Relaxed structures from a DFT study of cyclo[CH2CHCHCHCHCH] adsorbed on Mo(111)

They can include metastable forms and reference structures, such as a clean host or a free molecule. Learned potentials proposed many of the starting structures, and made any amorphous part.

A slab (C6H7Mo84), relaxed in rev-vdW-DF2 with the first 42 atoms held:
97
Lattice="11.7814 0 0 -5.8907 10.203 0 0 0 27.5" pbc="T T F"
Mo 9.257 0.486 6
Mo 1.683 1.943 6
Mo 5.891 3.401 6
Mo -1.683 4.859 6
Mo 2.525 6.316 6
Mo 6.732 7.774 6
Mo -0.841 9.231 6
Mo 6.732 0.972 6.909
Mo -0.841 2.429 6.909
Mo 3.366 3.887 6.909
Mo 7.574 5.344 6.909
Mo 0 6.802 6.909
Mo 4.208 8.26 6.909
Mo -3.366 9.717 6.909
Mo 0 0 7.818
Mo 4.208 1.458 7.818
Mo 8.415 2.915 7.818
Mo 0.842 4.373 7.818
Mo 5.049 5.83 7.818
Mo -2.525 7.288 7.818
Mo 1.683 8.745 7.818
Mo 9.257 0.486 8.727
Mo 1.683 1.943 8.727
Mo 5.891 3.401 8.727
Mo -1.683 4.859 8.727
Mo 2.525 6.316 8.727
Mo 6.732 7.774 8.727
Mo -0.841 9.231 8.727
Mo 6.732 0.972 9.636
Mo -0.841 2.429 9.636
Mo 3.366 3.887 9.636
Mo 7.574 5.344 9.636
Mo 0 6.802 9.636
Mo 4.208 8.26 9.636
Mo -3.366 9.717 9.636
Mo 0 0 10.545
Mo 4.208 1.458 10.545
Mo 8.415 2.915 10.545
Mo 0.842 4.373 10.545
Mo 5.049 5.83 10.545
Mo -2.525 7.288 10.545
Mo 1.683 8.745 10.545
Mo 9.255 0.486 11.475
Mo 1.679 1.946 11.462
Mo 5.894 3.4 11.469
Mo -1.681 4.859 11.472
Mo 2.528 6.312 11.463
Mo 6.735 7.776 11.463
Mo -0.845 9.231 11.466
Mo 6.733 0.963 12.408
Mo -0.839 2.431 12.398
Mo 3.365 3.881 12.385
Mo 7.581 5.345 12.397
Mo -0.001 6.803 12.355
Mo 4.201 8.26 12.39
Mo -3.367 9.707 12.388
Mo 11.768 0.002 13.291
Mo 4.2 1.462 13.293
Mo 8.408 2.907 13.305
Mo 0.83 4.401 13.307
Mo 5.057 5.821 13.292
Mo -2.5 7.282 13.309
Mo 1.652 8.707 13.27
Mo 2.535 6.335 14.202
Mo -0.835 9.246 14.216
Mo 9.213 0.447 14.287
Mo 1.675 1.945 14.255
Mo 5.889 3.393 14.279
Mo -1.683 4.865 14.262
Mo 6.724 7.781 14.254
Mo -0.835 2.437 15.023
Mo 3.345 3.9 15.016
Mo 7.588 5.364 15.032
Mo 4.217 8.239 15.018
Mo -3.372 9.706 15.007
Mo 6.712 0.961 15.058
Mo 0 6.781 15.144
Mo 11.775 0.007 15.736
Mo 4.151 1.486 15.739
Mo 8.425 2.918 15.741
Mo 5.075 5.82 15.741
Mo 0.872 4.299 15.803
Mo -2.555 7.306 15.813
Mo 1.705 8.774 15.884
C 0.476 6.27 17.299
C -0.822 6.985 17.312
H -1.692 8.983 17.492
H 0.429 5.212 17.7
H -1.637 6.301 17.66
C 1.67 7.004 17.712
H 2.596 6.441 17.842
C 0.434 9.121 17.877
C -0.88 8.369 17.96
C 1.61 8.349 18.11
H 0.42 10.133 18.289
H 2.526 8.823 18.484
H -1.181 8.263 19.024

A slab (C6H7Mo84), relaxed in rev-vdW-DF2 with the first 42 atoms held:
97
Lattice="11.7814 0 0 -5.8907 10.203 0 0 0 27.5" pbc="T T F"
Mo 9.257 0.486 6
Mo 1.683 1.943 6
Mo 5.891 3.401 6
Mo -1.683 4.859 6
Mo 2.525 6.316 6
Mo 6.732 7.774 6
Mo -0.841 9.231 6
Mo 6.732 0.972 6.909
Mo -0.841 2.429 6.909
Mo 3.366 3.887 6.909
Mo 7.574 5.344 6.909
Mo 0 6.802 6.909
Mo 4.208 8.26 6.909
Mo -3.366 9.717 6.909
Mo 0 0 7.818
Mo 4.208 1.458 7.818
Mo 8.415 2.915 7.818
Mo 0.842 4.373 7.818
Mo 5.049 5.83 7.818
Mo -2.525 7.288 7.818
Mo 1.683 8.745 7.818
Mo 9.257 0.486 8.727
Mo 1.683 1.943 8.727
Mo 5.891 3.401 8.727
Mo -1.683 4.859 8.727
Mo 2.525 6.316 8.727
Mo 6.732 7.774 8.727
Mo -0.841 9.231 8.727
Mo 6.732 0.972 9.636
Mo -0.841 2.429 9.636
Mo 3.366 3.887 9.636
Mo 7.574 5.344 9.636
Mo 0 6.802 9.636
Mo 4.208 8.26 9.636
Mo -3.366 9.717 9.636
Mo 0 0 10.545
Mo 4.208 1.458 10.545
Mo 8.415 2.915 10.545
Mo 0.842 4.373 10.545
Mo 5.049 5.83 10.545
Mo -2.525 7.288 10.545
Mo 1.683 8.745 10.545
Mo 9.256 0.49 11.47
Mo 1.685 1.943 11.465
Mo 5.888 3.402 11.462
Mo -1.687 4.855 11.468
Mo 2.527 6.317 11.465
Mo 6.734 7.773 11.464
Mo -0.842 9.232 11.466
Mo 6.734 0.971 12.389
Mo -0.83 2.422 12.38
Mo 3.356 3.883 12.385
Mo 7.573 5.334 12.387
Mo 0.002 6.792 12.394
Mo 4.214 8.261 12.395
Mo -3.372 9.714 12.388
Mo -0.009 0.025 13.279
Mo 4.203 1.457 13.29
Mo 8.43 2.908 13.3
Mo 0.821 4.347 13.279
Mo 5.043 5.833 13.287
Mo -2.527 7.29 13.294
Mo 1.68 8.74 13.292
Mo 9.267 0.488 14.239
Mo 1.675 1.938 14.239
Mo -1.678 4.845 14.233
Mo 5.875 3.409 14.262
Mo 2.512 6.309 14.263
Mo 6.722 7.778 14.266
Mo -0.845 9.226 14.27
Mo 6.737 0.975 15.018
Mo 3.335 3.879 15.016
Mo 7.576 5.332 15.016
Mo -0.009 6.777 15.023
Mo 4.21 8.275 15.023
Mo -3.384 9.73 15.021
Mo -0.876 2.428 15.154
Mo 4.224 1.462 15.739
Mo 5.041 5.825 15.733
Mo -2.538 7.288 15.735
Mo 1.669 8.729 15.735
Mo 8.314 2.93 15.787
Mo 0.925 4.381 15.844
Mo -5.81 10.151 15.847
C 10.259 2.551 17.329
C 10.729 1.203 17.607
C -0.585 3.628 17.608
H 9.957 0.43 17.7
H 2.234 1.828 17.709
H 9.216 2.752 17.711
H -1.013 4.633 17.698
C 0.28 0.907 17.953
C 0.762 3.408 17.953
C 1.279 2.012 18.246
H 1.283 4.228 18.47
H -5.434 10.157 18.474
H 1.537 1.964 19.324

A slab (C6H7Mo84), relaxed in rev-vdW-DF2 with the first 42 atoms held:
97
Lattice="11.7814 0 0 -5.8907 10.203 0 0 0 27.5" pbc="T T F"
Mo 9.257 0.486 6
Mo 1.683 1.943 6
Mo 5.891 3.401 6
Mo -1.683 4.859 6
Mo 2.525 6.316 6
Mo 6.732 7.774 6
Mo -0.841 9.231 6
Mo 6.732 0.972 6.909
Mo -0.841 2.429 6.909
Mo 3.366 3.887 6.909
Mo 7.574 5.344 6.909
Mo 0 6.802 6.909
Mo 4.208 8.26 6.909
Mo -3.366 9.717 6.909
Mo 0 0 7.818
Mo 4.208 1.458 7.818
Mo 8.415 2.915 7.818
Mo 0.842 4.373 7.818
Mo 5.049 5.83 7.818
Mo -2.525 7.288 7.818
Mo 1.683 8.745 7.818
Mo 9.257 0.486 8.727
Mo 1.683 1.943 8.727
Mo 5.891 3.401 8.727
Mo -1.683 4.859 8.727
Mo 2.525 6.316 8.727
Mo 6.732 7.774 8.727
Mo -0.841 9.231 8.727
Mo 6.732 0.972 9.636
Mo -0.841 2.429 9.636
Mo 3.366 3.887 9.636
Mo 7.574 5.344 9.636
Mo 0 6.802 9.636
Mo 4.208 8.26 9.636
Mo -3.366 9.717 9.636
Mo 0 0 10.545
Mo 4.208 1.458 10.545
Mo 8.415 2.915 10.545
Mo 0.842 4.373 10.545
Mo 5.049 5.83 10.545
Mo -2.525 7.288 10.545
Mo 1.683 8.745 10.545
Mo 9.257 0.488 11.459
Mo 1.682 1.942 11.474
Mo 5.883 3.397 11.463
Mo -1.675 4.863 11.463
Mo 2.519 6.31 11.465
Mo 6.734 7.775 11.462
Mo -0.837 9.24 11.474
Mo 6.727 0.977 12.393
Mo -0.845 2.433 12.394
Mo 3.354 3.872 12.391
Mo 7.575 5.338 12.376
Mo 0.001 6.806 12.397
Mo 4.206 8.258 12.38
Mo -3.362 9.722 12.407
Mo -0.002 0.008 13.287
Mo 4.233 1.449 13.322
Mo 8.41 2.923 13.26
Mo 0.811 4.342 13.316
Mo 5.045 5.824 13.281
Mo -2.525 7.297 13.297
Mo 1.672 8.753 13.288
Mo 9.24 0.516 14.173
Mo 5.881 3.404 14.233
Mo -1.689 4.866 14.227
Mo 1.651 1.92 14.298
Mo 2.499 6.292 14.252
Mo 6.74 7.78 14.252
Mo -0.806 9.241 14.296
Mo 3.353 3.873 15.019
Mo 7.562 5.346 15.004
Mo -0.005 6.793 15.031
Mo 4.203 8.252 14.973
Mo -3.362 9.708 15.039
Mo 6.809 0.972 15.174
Mo -0.913 2.38 15.169
Mo 5.03 5.824 15.726
Mo -2.53 7.298 15.742
Mo 4.167 1.476 15.759
Mo 8.359 3.051 15.825
Mo 0.861 4.403 15.76
Mo 1.733 8.754 15.776
Mo 5.826 10.185 15.772
C 7.956 0.231 17.342
C 10.445 1.097 17.349
H 3.888 9.203 17.512
C 7.525 1.637 17.576
C 9.899 2.469 17.563
C 9.422 0.021 17.785
C 8.514 2.619 17.947
H 1.402 9.762 17.944
H -0.411 0.99 17.967
H 6.524 1.802 17.986
H -1.202 3.223 17.969
H 8.201 3.518 18.485
H 9.416 0.027 18.898

A slab (C6H7Mo84), relaxed in rev-vdW-DF2 with the first 42 atoms held:
97
Lattice="11.7814 0 0 -5.8907 10.203 0 0 0 27.5" pbc="T T F"
Mo 9.257 0.486 6
Mo 1.683 1.943 6
Mo 5.891 3.401 6
Mo -1.683 4.859 6
Mo 2.525 6.316 6
Mo 6.732 7.774 6
Mo -0.841 9.231 6
Mo 6.732 0.972 6.909
Mo -0.841 2.429 6.909
Mo 3.366 3.887 6.909
Mo 7.574 5.344 6.909
Mo 0 6.802 6.909
Mo 4.208 8.26 6.909
Mo -3.366 9.717 6.909
Mo 0 0 7.818
Mo 4.208 1.458 7.818
Mo 8.415 2.915 7.818
Mo 0.842 4.373 7.818
Mo 5.049 5.83 7.818
Mo -2.525 7.288 7.818
Mo 1.683 8.745 7.818
Mo 9.257 0.486 8.727
Mo 1.683 1.943 8.727
Mo 5.891 3.401 8.727
Mo -1.683 4.859 8.727
Mo 2.525 6.316 8.727
Mo 6.732 7.774 8.727
Mo -0.841 9.231 8.727
Mo 6.732 0.972 9.636
Mo -0.841 2.429 9.636
Mo 3.366 3.887 9.636
Mo 7.574 5.344 9.636
Mo 0 6.802 9.636
Mo 4.208 8.26 9.636
Mo -3.366 9.717 9.636
Mo 0 0 10.545
Mo 4.208 1.458 10.545
Mo 8.415 2.915 10.545
Mo 0.842 4.373 10.545
Mo 5.049 5.83 10.545
Mo -2.525 7.288 10.545
Mo 1.683 8.745 10.545
Mo 9.256 0.489 11.467
Mo 1.685 1.945 11.458
Mo 5.891 3.402 11.469
Mo -1.687 4.858 11.464
Mo 2.529 6.316 11.465
Mo 6.729 7.77 11.468
Mo -0.842 9.231 11.463
Mo 6.733 0.972 12.393
Mo -0.841 2.426 12.396
Mo 3.366 3.887 12.4
Mo 7.571 5.334 12.389
Mo 0 6.798 12.386
Mo 4.212 8.257 12.4
Mo -3.367 9.714 12.393
Mo 11.774 0.003 13.277
Mo 4.207 1.454 13.282
Mo 8.428 2.906 13.309
Mo 0.837 4.378 13.269
Mo 5.025 5.809 13.314
Mo -2.533 7.293 13.292
Mo 1.687 8.748 13.298
Mo 1.677 1.95 14.168
Mo 9.271 0.483 14.269
Mo 5.874 3.384 14.268
Mo -1.682 4.859 14.262
Mo 2.498 6.299 14.257
Mo 6.707 7.766 14.257
Mo -0.841 9.238 14.251
Mo 6.729 0.964 15.026
Mo 7.563 5.336 15.012
Mo -0.019 6.831 15.013
Mo 4.202 8.253 15.03
Mo -3.373 9.715 15.036
Mo -0.824 2.414 15.105
Mo 3.331 3.846 15.135
Mo -2.54 7.254 15.739
Mo 1.691 8.741 15.746
Mo 0.083 0.026 15.795
Mo 4.224 1.477 15.799
Mo 8.374 2.929 15.754
Mo 0.793 4.423 15.761
Mo 5.074 5.861 15.758
H 3.528 0.321 17.343
C 3.122 2.541 17.454
C 1.978 3.48 17.536
C 1.376 0.601 17.588
C 0.316 1.59 17.612
C 0.632 3 17.629
C 2.796 1.088 17.824
H 2.178 4.443 18.026
H -0.638 1.316 18.079
H 3.975 2.905 18.051
H -0.113 3.661 18.094
H -4.743 9.896 18.172
H 3.072 0.939 18.887

A slab (C6H7Mo84), relaxed in rev-vdW-DF2 with the first 42 atoms held:
97
Lattice="11.7814 0 0 -5.8907 10.203 0 0 0 27.5" pbc="T T F"
Mo 9.257 0.486 6
Mo 1.683 1.943 6
Mo 5.891 3.401 6
Mo -1.683 4.859 6
Mo 2.525 6.316 6
Mo 6.732 7.774 6
Mo -0.841 9.231 6
Mo 6.732 0.972 6.909
Mo -0.841 2.429 6.909
Mo 3.366 3.887 6.909
Mo 7.574 5.344 6.909
Mo 0 6.802 6.909
Mo 4.208 8.26 6.909
Mo -3.366 9.717 6.909
Mo 0 0 7.818
Mo 4.208 1.458 7.818
Mo 8.415 2.915 7.818
Mo 0.842 4.373 7.818
Mo 5.049 5.83 7.818
Mo -2.525 7.288 7.818
Mo 1.683 8.745 7.818
Mo 9.257 0.486 8.727
Mo 1.683 1.943 8.727
Mo 5.891 3.401 8.727
Mo -1.683 4.859 8.727
Mo 2.525 6.316 8.727
Mo 6.732 7.774 8.727
Mo -0.841 9.231 8.727
Mo 6.732 0.972 9.636
Mo -0.841 2.429 9.636
Mo 3.366 3.887 9.636
Mo 7.574 5.344 9.636
Mo 0 6.802 9.636
Mo 4.208 8.26 9.636
Mo -3.366 9.717 9.636
Mo 0 0 10.545
Mo 4.208 1.458 10.545
Mo 8.415 2.915 10.545
Mo 0.842 4.373 10.545
Mo 5.049 5.83 10.545
Mo -2.525 7.288 10.545
Mo 1.683 8.745 10.545
Mo 9.256 0.482 11.465
Mo 1.679 1.942 11.468
Mo 5.89 3.402 11.452
Mo -1.685 4.864 11.465
Mo 2.521 6.319 11.467
Mo 6.738 7.775 11.471
Mo -0.841 9.227 11.47
Mo 6.731 0.959 12.37
Mo -0.849 2.427 12.401
Mo 3.363 3.881 12.38
Mo 7.576 5.349 12.373
Mo -0.006 6.802 12.39
Mo 4.205 8.25 12.397
Mo -3.367 9.712 12.406
Mo 4.217 1.45 13.271
Mo 8.403 2.913 13.271
Mo 0.838 4.364 13.299
Mo 5.059 5.834 13.278
Mo -2.551 7.28 13.317
Mo 1.669 8.761 13.304
Mo 5.886 10.2 13.304
Mo 5.894 3.399 14.146
Mo -1.698 4.859 14.243
Mo 9.246 0.48 14.252
Mo 1.685 1.929 14.27
Mo 2.516 6.325 14.268
Mo 6.701 7.738 14.277
Mo -0.872 9.26 14.283
Mo -0.868 2.436 15.028
Mo 3.369 3.885 15.011
Mo -0.019 6.797 15.013
Mo 4.193 8.255 15.034
Mo -3.38 9.723 15.042
Mo 6.76 1.003 15.101
Mo 7.568 5.285 15.126
Mo 0.819 4.375 15.738
Mo 5.881 10.2 15.744
Mo 4.229 1.527 15.798
Mo 8.354 2.915 15.809
Mo 4.993 5.771 15.786
Mo -2.493 7.33 15.761
Mo 1.682 8.687 15.754
C 6.826 1.987 17.397
C 7.567 4.426 17.421
C 5.401 2.418 17.56
C 6.14 4.824 17.574
C 5.131 3.832 17.699
H 7.008 0.997 17.842
H 8.899 2.691 17.884
H 8.26 5.159 17.86
C 7.814 3.016 18.018
H 4.166 4.123 18.123
H 5.953 5.779 18.099
H 4.801 1.797 18.257
H 7.708 3.035 19.121
